Relaxed surfaces of N5Re4V3 (P-6m2)

Miller indices refer to the conventional cell with roughly a = 2.8 Å, c = 17.7 Å. A slab's termination, or an adsorbate's site, needn't be the most stable one. Unless it was free, the lattice is the bulk crystal's, which may come from another functional.

A (0001) slab with N beyond the crystal's formula (N6Re4V3), relaxed in r2SCAN:
13
Lattice="2.793 0 0 -1.3965 2.4188 0 0 0 32.2874" pbc="T T F"
N 0 1.613 7.458
Re 0 0 8.605
Re 0 1.613 10.791
N 0 0 12.223
V 0 1.613 13.526
N 0 0 14.831
V 0 1.613 16.144
N 0 0 17.456
V 0 1.613 18.761
N 0 0 20.065
Re 0 1.613 21.496
Re 0 0 23.683
N 0 1.613 24.83

A (0001) slab with N3Re4 beyond the crystal's formula (N8Re8V3), relaxed in r2SCAN:
19
Lattice="2.793 0 0 -1.3965 2.4188 0 0 0 42.1971" pbc="T T F"
N 0 0 7.436
Re 0 1.613 8.582
Re 0 0 10.782
N 0 1.613 12.225
Re 0 0 13.66
Re 0 1.613 15.753
N 0 0 17.184
V 0 1.613 18.483
N 0 0 19.784
V 0 1.613 21.099
N 0 0 22.413
V 0 1.613 23.714
N 0 0 25.013
Re 0 1.613 26.444
Re 0 0 28.537
N 0 1.613 29.972
Re 0 0 31.415
Re 0 1.613 33.615
N 0 0 34.761
